Relaxed surfaces of Ca4Ba3BrClH12 (P-6)

Miller indices refer to the conventional cell with roughly a = 10.0 Å, c = 3.9 Å. A slab's termination, or an adsorbate's site, needn't be the most stable one. Unless it was free, the lattice is the bulk crystal's, which may come from another functional.

A (10-10) slab (6 Ba, 2 Br, 8 Ca, 2 Cl and 24 H atoms), relaxed in r2SCAN with the first 19 atoms held:
42
Lattice="3.8977 0 0 0 10.0159 0 0 0 31.9693" pbc="T T F"
H 1.949 5.899 12.396
Ca 1.949 3.401 12.771
H 0 1.984 12.934
H 0 8.021 12.914
H 1.949 9.885 13.529
Ca 1.949 7.453 14.223
Br 0 5.008 14.667
H 1.949 2.596 15.031
Ba 0 0.965 15.25
H 0 8.316 15.395
H 1.949 6.529 16.574
Ca 1.949 4.17 17.007
H 0 2.723 17.168
Cl 1.949 0 17.558
Ba 0 7.534 17.877
H 0 5.019 18.153
Ba 0 1.517 19.548
H 1.949 3.555 19.459
H 1.949 6.593 19.687
H 1.949 1.327 7.972
H 0 8.034 8.493
Cl 1.949 5.019 8.784
Ca 1.949 9.267 8.763
Ba 0 2.632 9.153
H 0 0.153 9.676
Ba 0 6.483 10.792
H 1.949 8.576 10.93
H 1.949 1.632 10.967
H 0 3.957 11.434
Ca 0 0.013 11.874
H 0 8.979 20.141
Ca 0 5.026 20.425
H 1.949 0.942 21.037
Ca 1.949 8.461 21.53
H 0 3.05 21.573
H 0 6.939 21.675
H 1.949 4.85 22.281
Ca 1.949 2.45 22.828
Br 0 0.06 23.37
H 1.949 7.309 23.542
Ba 0 5.922 23.922
H 0 3.351 24.129

A (11-21) slab (12 Ba, 4 Br, 16 Ca, 4 Cl and 48 H atoms), relaxed in r2SCAN with the first 33 atoms held:
84
Lattice="10.7476 0 0 -3.2535 10.2433 0 0 0 28.725" pbc="T T F"
H 5.311 10.229 11.991
H -0.01 1.947 12.23
Ca -1.572 6.711 12.425
Ba 5.181 5.555 12.517
H 6.91 7.767 12.803
Ba 8.393 2.666 12.856
Ca 1.488 3.72 12.897
Ca 0 0 13.448
H -0.711 4.541 13.392
Br 1.414 6.829 13.448
H -1.395 8.894 13.441
Ca 3.618 9.09 13.484
H 2.061 1.525 14.013
H 3.543 4.27 14.077
H 1.29 9.89 14.052
H 4.368 7.021 14.439
H 7.034 1.055 14.492
H 5.646 9.645 14.673
H -1.67 6.85 14.852
Ba 4.667 2.022 14.972
Cl 6.787 4.38 14.986
H 9.978 1.918 15.067
H 1.403 3.879 15.306
Ca -0.159 8.643 15.501
Ba 6.595 7.487 15.593
Ba -0.941 4.598 15.931
H -2.424 9.699 15.879
Ca 2.901 5.652 15.973
H 3.272 0.583 16.517
Ca 1.414 1.932 16.524
H 0.703 6.473 16.468
Br 2.827 8.761 16.524
Ca 8.285 0.779 16.56
H 8.477 5.66 7.736
Ba -0.563 7.318 8.418
Cl 3.674 0.249 8.545
H 6.034 3.19 8.577
H 1.961 6.36 8.592
H 9.423 0.008 9.103
Ba 3.558 3.85 9.159
Ba 6.784 0.662 9.436
H 4.082 8.433 9.414
Ca 7.551 4.716 9.498
H 5.445 5.736 9.894
Ca -0.142 1.575 10.149
H 8.435 2.482 10.157
Br -0.13 4.582 10.171
H 8.127 7.042 10.153
Ca 6.131 8.403 10.536
Ca 2.484 7.287 10.607
H 2.042 2.296 10.676
H 0.092 7.804 10.785
H -2.728 9.883 11.131
H 2.94 5.057 11.258
H 2.424 9.462 11.376
Cl 5.306 2.485 11.632
Ba 3.233 0.045 11.76
H 7.685 4.973 11.793
H 4.316 7.735 11.791
H 3.52 3.503 16.973
H 6.012 1.656 17.061
H 4.961 6.104 17.104
H 5.75 8.97 17.492
H 10.296 1.179 17.606
H 8.569 3.062 17.589
H 0.712 3.845 17.815
Cl 8.328 6.298 18.123
H 2.63 5.86 18.212
H -0.288 8.94 18.218
Ba 6.182 3.903 18.383
Ca 4.723 0.271 18.518
H 1.7 1.738 18.74
Ca 4.292 7.422 18.958
Ba 0.502 6.636 19.103
Ba -2.966 9.4 19.067
Ca 2.712 3.736 19.206
H 4.421 2.291 19.394
Ca -0.532 2.559 19.358
Br 7.576 0.91 19.608
H 2.22 8.476 19.59
H 4.368 5.188 19.812
H 6.134 7.744 19.99
H 0.729 4.273 20.291
H 0.006 0.997 20.682

A (10-11) slab (9 Ba, 3 Br, 12 Ca, 3 Cl and 36 H atoms), relaxed in r2SCAN with the first 26 atoms held:
63
Lattice="10.0159 0 0 5.008 9.5095 0 0 0 26.6523" pbc="T T F"
Br 10.016 6.872 11.455
H 1.453 1.702 11.642
H 8.431 1.495 11.735
Ba 4.043 6.34 11.694
H 6.708 6.208 11.754
H 4.117 0.233 12.302
H 12.301 4.591 12.48
Ca 11.623 9.4 12.456
Ba 7.489 3.944 12.771
H 5.139 8.709 12.767
H 10.005 3.693 12.884
Ca 7.57 8.076 13.051
H 12.428 7.339 13.382
Ba 3.491 2.42 13.456
H 6.031 1.906 13.687
Ca 10.016 1.598 13.825
H 8.495 5.931 14.015
Ca 10.854 5.537 14.192
H 8.032 0.541 14.3
H 1.995 0.559 14.292
Cl 5.008 5.034 14.418
Br 10.016 8.47 15.011
H 11.469 3.3 15.197
Ba 14.059 7.938 15.25
H 8.431 3.092 15.29
H 6.708 7.805 15.309
Br 12.05 6.917 6.443
Ba 4.047 5.067 7.955
H 6.713 4.811 8.104
H 9.079 8.051 8.667
H 13.343 9.48 8.688
Ba 7.632 2.394 8.981
H 2.565 3.212 8.987
Ca 11.592 7.972 9.071
H 5.204 6.98 9.369
H 10.092 2.026 9.47
Ca 7.536 6.49 9.636
H 12.409 5.865 9.68
Ba 3.446 0.872 9.815
H 5.985 0.497 9.947
H 8.64 4.375 10.229
Ca 9.846 0.026 10.497
Cl 5.131 3.476 10.647
H 6.953 8.548 10.636
Ca 10.94 3.86 10.7
H 12.926 8.417 10.898
H 12.3 6.084 15.901
H 10.137 0.873 16.021
H 4.024 1.766 15.956
Ca 6.835 1.585 16.124
H 9.901 5.312 16.257
Ca 2.499 0.113 16.5
Ba 7.393 5.48 16.597
H 5.875 3.447 16.825
Ca 10.145 3.071 17.093
H 12.194 8.938 17.086
Ba 3.5 4.002 17.226
Ca 10.88 7.012 17.441
H 8.094 2.88 17.704
H 8.667 7.749 17.702
H 1.967 1.932 17.78
Cl 4.875 6.652 17.984
H 11.229 4.902 18.326

A (21-31) slab (15 Ba, 5 Br, 20 Ca, 5 Cl and 60 H atoms), relaxed in r2SCAN with the first 42 atoms held:
105
Lattice="10.7476 0 0 -1.84 12.558 0 0 0 29.2581" pbc="T T F"
H 2.061 1.617 12.256
Ba 6.595 7.785 12.327
H 0.019 11.248 12.405
Ca 5.032 11.449 12.399
Cl 6.787 4.624 12.5
H 7.034 1.278 12.835
H 2.704 12.363 12.753
H 1.403 4.216 12.932
Br 2.827 9.248 12.918
Ba 4.667 2.334 13.064
Ca 2.901 6.098 13.145
H 9.978 2.256 13.181
Ba 9.807 5.066 13.363
H 0.703 7.016 13.424
H 7.059 12.278 13.416
H 5.782 9.677 13.831
H 4.956 6.921 14.154
H -0.256 9.612 14.273
Ca 1.255 11.509 14.464
H 0.829 0.067 14.571
Ca 1.414 2.627 14.591
H 3.475 4.243 14.765
Ba 8.009 10.411 14.836
H 3.272 1.317 14.914
Ca 8.285 1.518 14.908
Cl 8.201 7.25 15.009
H 5.957 2.432 15.262
H 8.448 3.905 15.344
H 2.817 6.843 15.441
Br 4.241 11.874 15.427
Ba 6.081 4.96 15.573
H 0.644 4.883 15.69
Ca 4.315 8.725 15.654
H 10.313 2.347 15.925
Ba 0.473 7.693 15.872
H 2.116 9.643 15.933
H 7.195 12.304 16.34
H 6.37 9.548 16.663
H 1.158 12.239 16.782
Ca 4.508 1.577 16.973
H 2.243 2.694 17.08
Ca 2.827 5.253 17.1
Br -0.096 3.779 8.076
H 4.059 9.534 8.112
H 7.672 11.295 8.063
H 8.527 1.29 8.41
Ba 5.157 11.868 8.449
Ca -0.112 0.784 8.634
H 1.954 1.557 9.214
H 7.6 4.663 9.428
Cl 5.354 1.938 9.637
Ba 5.191 5.184 9.624
Ca 9.254 6.187 9.699
H 7.067 7.276 9.708
H -1.176 8.479 9.828
Ca 7.953 9.979 9.862
Ca 3.409 8.921 10.117
H -1.276 11.711 10.099
Br 1.575 6.471 10.156
H 1.326 9.709 10.292
H 3.755 11.236 10.434
Ba 1.365 12.234 10.503
H -0.144 1.647 10.64
H 6.736 12.186 10.615
Ba 8.259 2.485 10.703
Ca 1.347 3.362 10.73
H 5.717 9.74 10.669
H 9.985 4.392 10.983
H 4.414 7.034 11.167
H 3.57 4.236 11.421
H 9.127 7.008 11.822
Ca -0.083 8.877 11.953
H 8.392 9.901 12.099
Ca 0.049 0.112 12.261
H 4.669 3.914 17.247
H 4.953 6.799 17.208
Ca 9.81 4.164 17.371
Cl -1.123 9.907 17.537
Ba 0.412 0.542 17.585
H 7.448 5.072 17.805
H -0.851 6.514 17.83
H 4.17 9.453 17.895
Br 7.53 2.043 17.981
H 2.142 7.462 17.992
Ca 5.685 11.304 18.05
Ba 7.576 7.571 18.188
H 1.042 5.006 18.427
H 3.646 12.257 18.468
Ba 1.873 10.432 18.627
H -0.122 2.704 18.836
Ca 5.734 4.246 19.129
H 7.599 11.792 19.131
H 4.348 2.533 19.313
H 3.644 5.312 19.26
Ca 4.257 7.639 19.313
H 6.228 9.361 19.675
Ca 0.588 7.054 19.847
H 6.008 6.323 19.887
Ba 1.95 3.302 20.093
H 0.223 9.299 20.215
H 9.053 7.709 20.268
Cl 1.812 0.053 20.36
H 2.537 8.342 20.372
Ba 8.764 10.195 20.695
H 0.989 5.367 21.202

A (0001) slab (18 Ba, 6 Br, 24 Ca, 6 Cl and 72 H atoms), relaxed in r2SCAN with the first 62 atoms held:
126
Lattice="10.0159 0 0 0 17.3481 0 0 0 27.4932" pbc="T T F"
H 8.431 0.763 11.798
H 1.453 0.991 11.798
Cl 5.008 2.891 11.798
Ca 0.838 3.443 11.798
H 8.495 3.876 11.798
H 2.412 5.419 11.798
Ca 7.57 6.227 11.798
H 5.139 6.92 11.798
Ca 1.607 7.679 11.798
H 9.125 8.054 11.798
H 3.423 9.437 11.798
H 6.461 9.665 11.798
Cl 0 11.565 11.798
Ca 5.846 12.117 11.798
H 3.487 12.55 11.798
H 7.42 14.093 11.798
Ca 2.563 14.901 11.798
H 0.131 15.594 11.798
Ca 6.615 16.353 11.798
H 4.117 16.728 11.798
Ca 0 0 13.747
H 6.031 0.338 13.747
Ba 3.491 0.902 13.747
H 10.005 2.297 13.747
Ba 7.489 2.573 13.747
H 2.285 3.282 13.747
H 6.708 5.054 13.747
Ba 4.043 5.2 13.747
Br 0 5.783 13.747
H 3.024 7.516 13.747
H 7.003 7.535 13.747
Ca 5.008 8.674 13.747
H 1.023 9.012 13.747
Ba 8.499 9.576 13.747
H 4.997 10.971 13.747
Ba 2.481 11.247 13.747
H 7.293 11.956 13.747
H 1.7 13.728 13.747
Ba 9.051 13.874 13.747
Br 5.008 14.457 13.747
H 1.995 16.209 13.747
H 8.032 16.19 13.747
H 8.431 0.763 15.695
H 1.453 0.991 15.695
Cl 5.008 2.891 15.695
Ca 0.838 3.443 15.695
H 8.495 3.876 15.695
H 2.412 5.419 15.695
Ca 7.57 6.227 15.695
H 5.139 6.92 15.695
Ca 1.607 7.679 15.695
H 9.125 8.054 15.695
H 3.423 9.437 15.695
H 6.461 9.665 15.695
Cl 0 11.565 15.695
Ca 5.846 12.117 15.695
H 3.487 12.55 15.695
H 7.42 14.093 15.695
Ca 2.563 14.901 15.695
H 0.131 15.594 15.695
Ca 6.615 16.353 15.695
H 4.117 16.728 15.695
H 1.942 5.402 7.586
H 8.982 7.834 7.64
H 8.546 4.276 7.707
Cl 4.923 2.9 7.753
Ca 1.175 7.428 8.021
H 9.08 1.408 8.213
Ca 0.581 3.095 8.173
Ca 7.452 6.182 8.214
H 1.486 1.113 8.343
H 5.296 7.093 8.267
H 0.983 9.587 8.843
Ba 3.603 0.695 9.632
Ba 3.885 5.066 9.58
H 5.14 10.568 9.636
Ba 2.755 11.582 9.641
Ba 7.368 2.513 9.677
H 2.781 7.615 9.702
Br 4.887 14.22 9.651
Ba 8.437 9.708 9.76
Ba 9.02 14.011 9.835
H 2.178 3.238 9.876
H 6.602 5.122 9.942
Ca 0.041 0.25 10.044
Br 9.959 5.858 9.97
H 7.132 7.629 9.961
H 1.82 16.202 9.964
H 8.224 16.266 9.98
H 9.859 2.502 10.125
H 7.507 11.974 10.097
H 1.486 13.589 10.119
H 6.039 0.424 10.202
Ca 5.005 8.448 10.195
H 1.032 9.098 17.291
Ca 10.013 17.122 17.298
H 2.499 3.3 17.396
H 6.494 4.915 17.374
Ca 5.049 8.924 17.449
H 4.851 11.176 17.368
H 6.828 7.528 17.529
H 3.216 7.592 17.513
Br 4.951 14.533 17.523
H 2.124 16.303 17.532
H 7.186 11.912 17.618
H 1.594 13.796 17.551
Ba 3.429 1.034 17.733
Ba 4.012 5.337 17.658
Br 9.895 5.546 17.842
Ba 2.36 11.187 17.816
H 7.789 16.289 17.791
H 0.132 1.894 17.857
Ba 7.763 2.908 17.852
Ba 8.611 9.369 17.861
Ba 8.893 13.74 17.913
H 5.991 0.913 18.65
H 6.494 9.787 19.15
H 0.288 15.767 19.226
H 4.072 10.082 19.28
Ca 5.589 11.769 19.32
Ca 2.444 14.856 19.279
Ca 6.183 16.102 19.472
Cl 9.931 11.575 19.74
H 3.538 12.951 19.787
H 6.95 14.076 19.907
H 3.974 16.508 19.853
